Relaxed structures from a DFT study of O at the coincidence interface of Ir(111) with N-terminated wurtzite AlN(000-1)

They can include metastable forms and reference structures, such as a clean host or a free molecule. Learned potentials proposed many of the starting structures, and made any amorphous part.

A periodic cell (Al36Ir69N36O), relaxed in r2SCAN with the first 30 atoms held:
142
Lattice="8.1561 4.7089 0 -8.1561 4.7089 0 0 0 23.4527" pbc="T T T"
N -0.908 1.564 20.079
N -3.626 3.134 20.088
N 1.811 3.134 20.088
N -3.626 6.273 20.079
N 1.811 6.273 20.079
N -0.908 7.843 20.088
N -6.345 4.703 20.174
N -0.908 4.703 20.174
N 4.53 4.703 20.174
Al -2.703 1.592 20.73
Al 2.735 1.592 20.73
Al 0.014 3.104 20.73
Al -2.753 4.704 20.73
Al 2.684 4.704 20.73
Al 8.121 4.704 20.73
Al 0.016 6.301 20.73
Al -2.704 7.813 20.73
Al 2.733 7.813 20.73
Ir -2.273 2.333 23.183
Ir 3.165 2.333 23.183
Ir 0.44 2.362 23.183
Ir -6.345 4.703 23.171
Ir -3.609 4.707 23.183
Ir -0.908 4.703 23.171
Ir 1.828 4.707 23.183
Ir 4.53 4.703 23.171
Ir 7.265 4.707 23.183
Ir 0.446 7.042 23.183
Ir -2.278 7.071 23.183
Ir 3.159 7.071 23.183
Ir -0.911 1.569 1.936
Ir 1.817 1.565 1.922
Ir -4.999 3.921 1.924
Ir -2.274 3.939 1.925
Ir 0.436 3.918 1.924
Ir 3.165 3.939 1.922
Ir 5.875 3.917 1.925
Ir -3.635 6.282 1.937
Ir -0.9 6.275 1.924
Ir 1.809 6.282 1.936
Ir 4.538 6.274 1.925
Ir 0.448 8.647 1.924
Ir 0.457 0.802 4.142
Ir -3.629 3.144 4.118
Ir 1.803 3.149 4.109
Ir -0.927 3.153 4.141
Ir -4.984 5.485 4.149
Ir -2.264 5.514 4.136
Ir 0.449 5.491 4.132
Ir 3.177 5.512 4.144
Ir 5.887 5.486 4.142
Ir -0.913 7.858 4.123
Ir 1.791 7.863 4.145
Ir 4.511 3.153 4.152
Ir 0.439 2.367 6.347
Ir 3.143 2.375 6.34
Ir -3.642 4.732 6.348
Ir -0.912 4.721 6.341
Ir 1.81 4.731 6.333
Ir 7.245 4.718 6.349
Ir 3.168 7.084 6.346
Ir -2.277 2.361 6.356
Ir -6.359 4.723 6.355
Ir 4.524 4.725 6.355
Ir -2.275 7.078 6.353
Ir 0.442 7.069 6.355
Ir -2.309 3.939 8.492
Ir 0.453 3.983 8.519
Ir -0.931 1.604 8.614
Ir 1.751 1.616 8.578
Ir 3.165 3.937 8.556
Ir -4.987 3.978 8.573
Ir 5.914 3.98 8.572
Ir -3.667 6.34 8.572
Ir -0.946 6.315 8.55
Ir 1.826 6.3 8.598
Ir 4.502 6.324 8.592
Ir 0.445 8.599 8.566
Ir -2.566 5.386 10.634
Ir 4.768 3.206 10.711
Ir 3.049 5.268 10.731
Ir 0.441 5.713 10.746
Ir 5.773 5.705 10.74
Ir -5.151 5.76 10.74
Ir 2.106 7.857 10.731
Ir 0.283 0.408 10.768
Ir -0.075 2.906 10.761
N -1.044 4.502 11.231
N 5.493 6.244 12.737
N -2.743 7.783 12.727
N 2.707 7.816 12.742
N 2.769 4.718 12.75
N -5.395 6.206 12.76
N 0.052 6.227 12.778
N 0.016 9.372 12.762
N 0.077 3.024 12.862
O -2.81 4.676 13.008
Al 1.883 3.105 13.246
Al -0.887 4.633 13.217
Al -0.898 7.789 13.207
Al -0.874 1.51 13.334
Al -3.649 3.065 13.261
Al -6.335 4.67 13.291
Al 4.565 4.678 13.28
Al 1.832 6.247 13.322
Al -3.639 6.26 13.354
N -0.904 4.666 15.143
N -0.902 7.81 15.137
N -0.897 1.525 15.217
N -3.626 3.086 15.164
N 1.854 3.114 15.168
N -6.333 4.678 15.187
N 4.554 4.678 15.177
N 1.828 6.246 15.21
N -3.617 6.254 15.224
Al 0.023 3.116 15.726
Al -2.702 4.664 15.738
Al -0.004 6.234 15.728
Al 2.746 4.678 15.758
Al -5.435 6.248 15.769
Al 5.444 6.24 15.765
Al -2.701 7.827 15.759
Al 2.724 7.821 15.765
Al 0.012 9.37 15.754
N 0.008 3.129 17.631
N -2.705 4.681 17.637
N -0.005 6.249 17.632
N -2.712 7.838 17.649
N 0.013 9.388 17.647
N 2.738 4.687 17.65
N -5.44 6.251 17.656
N 5.436 6.252 17.653
N 2.722 7.837 17.652
Al -0.897 1.552 18.195
Al -3.62 3.12 18.212
Al 1.817 3.122 18.209
Al -6.34 4.689 18.243
Al -0.901 4.686 18.233
Al 4.538 4.69 18.245
Al -3.618 6.257 18.198
Al 1.814 6.258 18.197
Al -0.9 7.824 18.211

A periodic cell (Al36Ir69N36), relaxed in r2SCAN with the first 30 atoms held:
141
Lattice="8.1561 4.7089 0 -8.1561 4.7089 0 0 0 23.4527" pbc="T T T"
N -0.908 1.564 20.079
N -3.626 3.134 20.088
N 1.811 3.134 20.088
N -3.626 6.273 20.079
N 1.811 6.273 20.079
N -0.908 7.843 20.088
N -6.345 4.703 20.174
N -0.908 4.703 20.174
N 4.53 4.703 20.174
Al -2.703 1.592 20.73
Al 2.735 1.592 20.73
Al 0.014 3.104 20.73
Al -2.753 4.704 20.73
Al 2.684 4.704 20.73
Al 8.121 4.704 20.73
Al 0.016 6.301 20.73
Al -2.704 7.813 20.73
Al 2.733 7.813 20.73
Ir -2.273 2.333 23.183
Ir 3.165 2.333 23.183
Ir 0.44 2.362 23.183
Ir -6.345 4.703 23.171
Ir -3.609 4.707 23.183
Ir -0.908 4.703 23.171
Ir 1.828 4.707 23.183
Ir 4.53 4.703 23.171
Ir 7.265 4.707 23.183
Ir 0.446 7.042 23.183
Ir -2.278 7.071 23.183
Ir 3.159 7.071 23.183
Ir -0.918 1.56 1.941
Ir 1.813 1.556 1.928
Ir -5.006 3.912 1.93
Ir -2.28 3.93 1.932
Ir 0.43 3.909 1.931
Ir 3.159 3.928 1.929
Ir 5.868 3.911 1.932
Ir -3.639 6.273 1.943
Ir -0.908 6.266 1.93
Ir 1.802 6.271 1.943
Ir 4.53 6.266 1.93
Ir 0.44 8.637 1.931
Ir -3.646 3.131 4.129
Ir -0.941 3.139 4.148
Ir 1.793 3.132 4.124
Ir -0.928 7.84 4.129
Ir 0.445 0.785 4.152
Ir 4.5 3.136 4.158
Ir -4.998 5.469 4.157
Ir -2.275 5.495 4.154
Ir 0.436 5.474 4.151
Ir 3.162 5.496 4.158
Ir 5.872 5.479 4.162
Ir 1.775 7.843 4.159
Ir -2.291 2.345 6.366
Ir 0.422 2.347 6.352
Ir 3.135 2.351 6.352
Ir -6.37 4.702 6.367
Ir -3.648 4.705 6.383
Ir -0.934 4.698 6.367
Ir 1.783 4.701 6.368
Ir 4.505 4.699 6.368
Ir 7.224 4.692 6.356
Ir 0.427 7.05 6.37
Ir -2.296 7.05 6.374
Ir 3.154 7.058 6.358
Ir -0.943 1.543 8.605
Ir 1.739 1.573 8.565
Ir -4.988 3.925 8.575
Ir -2.288 3.889 8.588
Ir 0.44 3.922 8.56
Ir 3.145 3.886 8.583
Ir 5.894 3.926 8.584
Ir -3.668 6.275 8.622
Ir -0.953 6.272 8.563
Ir 1.79 6.26 8.621
Ir 4.474 6.276 8.594
Ir 0.434 8.576 8.587
Ir 0.271 0.487 10.741
Ir 4.755 3.171 10.734
Ir 3.025 5.269 10.733
Ir 5.744 5.717 10.728
Ir 2.03 7.847 10.716
Ir -0.527 3.003 10.76
Ir 0.338 5.735 10.791
Ir -5.257 5.774 10.753
Ir -2.784 5.306 10.864
N -1.195 4.637 11.587
N 0.021 0.012 12.748
N -2.653 1.584 12.734
N -5.45 3.165 12.708
N 5.439 3.181 12.735
N 0.129 3.02 12.808
N 2.775 4.762 12.76
N -5.419 6.25 12.759
N 0.138 6.335 12.813
Al -3.653 3.111 13.124
Al 1.916 3.135 13.225
Al -3.61 6.309 13.183
Al -0.88 7.854 13.201
Al -0.86 1.552 13.326
Al -6.34 4.713 13.277
Al -0.568 4.686 13.308
Al 4.572 4.741 13.277
Al 1.9 6.315 13.33
N -3.587 3.16 15.062
N -0.87 4.7 15.139
N -3.575 6.257 15.104
N -0.881 7.85 15.134
N -0.879 1.561 15.21
N 1.867 3.147 15.152
N -6.322 4.708 15.173
N 4.566 4.718 15.173
N 1.861 6.287 15.214
Al -2.696 1.577 15.731
Al 0.049 3.123 15.743
Al -5.399 3.161 15.739
Al -2.681 4.704 15.711
Al -5.402 6.27 15.72
Al 0.028 6.296 15.736
Al -2.686 7.85 15.715
Al -8.129 4.695 15.751
Al 2.764 4.708 15.757
N -2.714 1.572 17.627
N 0.021 3.147 17.633
N -5.41 3.15 17.631
N -8.132 4.699 17.643
N -2.691 4.702 17.609
N 2.747 4.704 17.646
N -5.417 6.27 17.62
N 0.009 6.269 17.628
N -2.706 7.848 17.618
Al -0.892 1.568 18.196
Al -3.606 3.141 18.213
Al 1.835 3.135 18.208
Al -6.325 4.709 18.235
Al -0.889 4.705 18.236
Al 4.549 4.706 18.234
Al -3.606 6.274 18.197
Al 1.831 6.278 18.196
Al -0.895 7.842 18.208

A periodic cell (Al36Ir68N36O), relaxed in r2SCAN with the first 30 atoms held:
141
Lattice="8.1561 4.7089 0 -8.1561 4.7089 0 0 0 23.4527" pbc="T T T"
N -0.908 1.564 20.079
N -3.626 3.134 20.088
N 1.811 3.134 20.088
N -3.626 6.273 20.079
N 1.811 6.273 20.079
N -0.908 7.843 20.088
N -6.345 4.703 20.174
N -0.908 4.703 20.174
N 4.53 4.703 20.174
Al -2.703 1.592 20.73
Al 2.735 1.592 20.73
Al 0.014 3.104 20.73
Al -2.753 4.704 20.73
Al 2.684 4.704 20.73
Al 8.121 4.704 20.73
Al 0.016 6.301 20.73
Al -2.704 7.813 20.73
Al 2.733 7.813 20.73
Ir -2.273 2.333 23.183
Ir 3.165 2.333 23.183
Ir 0.44 2.362 23.183
Ir -6.345 4.703 23.171
Ir -3.609 4.707 23.183
Ir -0.908 4.703 23.171
Ir 1.828 4.707 23.183
Ir 4.53 4.703 23.171
Ir 7.265 4.707 23.183
Ir 0.446 7.042 23.183
Ir -2.278 7.071 23.183
Ir 3.159 7.071 23.183
Ir -0.92 1.568 1.945
Ir 1.806 1.566 1.932
Ir -5.009 3.918 1.93
Ir -2.278 3.936 1.928
Ir 0.429 3.917 1.931
Ir 3.153 3.934 1.932
Ir 5.867 3.914 1.928
Ir -3.64 6.277 1.947
Ir -0.908 6.273 1.931
Ir 1.798 6.28 1.943
Ir 4.527 6.269 1.936
Ir 0.439 8.648 1.934
Ir -3.647 3.141 4.12
Ir 1.789 3.143 4.136
Ir -2.276 5.506 4.148
Ir 0.437 5.482 4.148
Ir -0.927 7.861 4.136
Ir 0.443 0.81 4.168
Ir -0.939 3.147 4.161
Ir 4.49 3.154 4.155
Ir -5.006 5.482 4.159
Ir 3.152 5.503 4.166
Ir 5.872 5.481 4.151
Ir 1.778 7.861 4.154
Ir -2.302 7.067 6.344
Ir -2.296 2.358 6.356
Ir 0.41 2.381 6.43
Ir 3.127 2.369 6.367
Ir -6.386 4.716 6.376
Ir -3.672 4.718 6.35
Ir -0.943 4.723 6.354
Ir 1.754 4.704 6.402
Ir 4.495 4.715 6.369
Ir 7.218 4.714 6.361
Ir 0.424 7.064 6.359
Ir 3.142 7.067 6.354
Ir -2.361 3.915 8.493
Ir -0.953 1.576 8.648
Ir 3.114 3.911 8.589
Ir 5.863 3.948 8.568
Ir -5.009 3.968 8.585
Ir -3.68 6.297 8.593
Ir -0.977 6.328 8.554
Ir 1.822 6.32 8.595
Ir 4.484 6.304 8.597
Ir 0.404 8.616 8.6
Ir 1.722 1.611 8.653
Ir 0.324 3.948 8.722
Ir 0.325 0.561 10.72
Ir 4.81 3.128 10.725
O -0.6 4.164 10.653
Ir -2.387 5.287 10.664
Ir 3.04 5.269 10.73
Ir 5.75 5.615 10.715
Ir -5.084 5.705 10.736
Ir 0.363 5.906 10.716
Ir 2.099 7.84 10.754
N -8.097 4.702 12.705
N -2.614 4.694 12.668
N 2.794 4.723 12.719
N -5.335 6.206 12.73
N 0.065 6.223 12.738
N 5.532 6.219 12.667
N -2.704 7.814 12.718
N 2.74 7.819 12.723
N 0.103 3.065 12.942
Al -3.557 3.11 13.148
Al 1.889 3.101 13.218
Al -0.859 7.821 13.182
Al -0.828 1.56 13.289
Al -0.811 4.61 13.258
Al -6.299 4.687 13.274
Al 4.588 4.685 13.276
Al -3.541 6.224 13.288
Al 1.861 6.246 13.306
N -3.577 3.114 15.092
N -0.866 7.823 15.114
N -0.882 1.516 15.198
N 1.917 3.115 15.162
N -6.305 4.687 15.167
N -0.869 4.697 15.17
N 4.579 4.691 15.164
N -3.569 6.244 15.178
N 1.857 6.254 15.189
Al -2.683 1.549 15.736
Al -5.387 3.124 15.725
Al 0.063 3.111 15.656
Al -2.665 4.672 15.73
Al -5.387 6.252 15.744
Al 0.027 6.256 15.731
Al -2.672 7.829 15.73
Al 0.036 9.383 15.739
Al 2.774 4.681 15.75
N -5.41 3.132 17.628
N 0.03 3.128 17.604
N -2.688 4.683 17.633
N 2.754 4.694 17.646
N -5.415 6.252 17.642
N 0.016 6.261 17.634
N 5.449 6.262 17.637
N -2.695 7.84 17.631
N 0.032 9.392 17.639
Al -0.88 1.561 18.178
Al -3.604 3.124 18.206
Al 1.831 3.123 18.193
Al -6.321 4.692 18.227
Al -0.878 4.684 18.212
Al 4.555 4.695 18.231
Al -3.6 6.26 18.192
Al 1.834 6.266 18.19
Al -0.885 7.832 18.206

A periodic cell (Al36Ir69N36O), relaxed in r2SCAN with the first 30 atoms held:
142
Lattice="8.1561 4.7089 0 -8.1561 4.7089 0 0 0 23.4527" pbc="T T T"
N -0.908 1.564 20.079
N -3.626 3.134 20.088
N 1.811 3.134 20.088
N -3.626 6.273 20.079
N 1.811 6.273 20.079
N -0.908 7.843 20.088
N -6.345 4.703 20.174
N -0.908 4.703 20.174
N 4.53 4.703 20.174
Al -2.703 1.592 20.73
Al 2.735 1.592 20.73
Al 0.014 3.104 20.73
Al -2.753 4.704 20.73
Al 2.684 4.704 20.73
Al 8.121 4.704 20.73
Al 0.016 6.301 20.73
Al -2.704 7.813 20.73
Al 2.733 7.813 20.73
Ir -2.273 2.333 23.183
Ir 3.165 2.333 23.183
Ir 0.44 2.362 23.183
Ir -6.345 4.703 23.171
Ir -3.609 4.707 23.183
Ir -0.908 4.703 23.171
Ir 1.828 4.707 23.183
Ir 4.53 4.703 23.171
Ir 7.265 4.707 23.183
Ir 0.446 7.042 23.183
Ir -2.278 7.071 23.183
Ir 3.159 7.071 23.183
Ir -0.91 1.565 1.94
Ir 1.822 1.557 1.928
Ir -4.998 3.91 1.927
Ir -2.269 3.929 1.928
Ir 0.44 3.912 1.927
Ir 3.168 3.931 1.927
Ir 5.877 3.91 1.927
Ir -3.626 6.272 1.94
Ir -0.899 6.266 1.927
Ir 1.809 6.271 1.939
Ir 4.54 6.266 1.927
Ir 0.449 8.64 1.928
Ir 0.464 0.787 4.147
Ir -3.63 3.135 4.12
Ir 1.811 3.128 4.12
Ir 4.514 3.137 4.149
Ir -4.985 5.473 4.146
Ir 3.18 5.5 4.149
Ir 5.894 5.473 4.148
Ir -0.904 7.843 4.12
Ir 1.797 7.85 4.147
Ir -0.921 3.137 4.153
Ir -2.258 5.497 4.153
Ir 0.456 5.475 4.152
Ir -2.281 2.358 6.337
Ir 1.81 4.686 6.336
Ir -2.25 7.065 6.336
Ir 0.45 2.343 6.367
Ir 3.172 2.339 6.36
Ir -6.345 4.702 6.372
Ir -3.63 4.709 6.366
Ir -0.907 4.702 6.36
Ir 4.53 4.703 6.358
Ir 7.256 4.709 6.359
Ir 0.459 7.058 6.367
Ir 3.163 7.061 6.36
Ir -0.938 1.588 8.588
Ir 1.789 1.572 8.592
Ir -4.966 3.935 8.591
Ir -2.272 3.889 8.578
Ir 0.48 3.928 8.577
Ir 3.178 3.881 8.552
Ir 5.918 3.943 8.551
Ir 1.808 6.233 8.588
Ir -3.587 6.289 8.588
Ir -0.93 6.292 8.579
Ir 4.494 6.285 8.554
Ir 0.456 8.602 8.591
Ir -0.666 3.156 10.725
Ir 4.896 3.176 10.733
Ir 3.027 5.153 10.733
Ir -2.368 5.266 10.726
Ir 0.31 5.685 10.725
Ir 5.671 5.782 10.734
Ir 0.064 0.632 10.754
Ir -4.919 5.902 10.754
Ir 2.13 7.58 10.753
O -6.344 4.704 11.306
N -0.042 3.131 12.736
N 5.426 3.141 12.736
N -2.702 4.741 12.737
N 2.73 4.71 12.736
N 0.023 6.239 12.737
N 5.437 6.26 12.737
N 8.08 4.751 12.777
N -5.359 6.316 12.777
N 2.716 7.753 12.777
Al -3.622 3.136 13.204
Al 1.808 3.137 13.203
Al -6.344 4.704 13.209
Al -0.906 7.838 13.204
Al -0.937 1.583 13.332
Al -0.907 4.704 13.286
Al 4.531 4.704 13.279
Al 1.812 6.238 13.332
Al -3.594 6.291 13.332
N -3.621 3.14 15.135
N 1.804 3.135 15.135
N -6.344 4.704 15.136
N -0.904 7.836 15.135
N -0.917 1.575 15.213
N -0.907 4.704 15.181
N 4.53 4.704 15.176
N -3.611 6.277 15.213
N 1.808 6.259 15.213
Al -5.437 3.143 15.723
Al -5.447 6.27 15.723
Al 0.007 9.407 15.723
Al 0.003 3.144 15.751
Al 5.449 3.145 15.751
Al -2.713 4.696 15.751
Al 2.722 4.688 15.751
Al -0.011 6.271 15.751
Al 5.421 6.278 15.751
N -5.439 3.144 17.629
N 0 3.144 17.645
N 5.439 3.146 17.645
N -2.712 4.697 17.645
N 2.726 4.695 17.645
N -5.447 6.267 17.629
N -0.01 6.269 17.646
N 5.425 6.27 17.645
N 0.008 9.408 17.629
Al -0.907 1.563 18.192
Al -3.63 3.135 18.209
Al 1.812 3.13 18.209
Al -6.345 4.703 18.229
Al -0.907 4.704 18.238
Al 4.53 4.703 18.238
Al -3.627 6.274 18.192
Al 1.812 6.274 18.192
Al -0.904 7.846 18.209
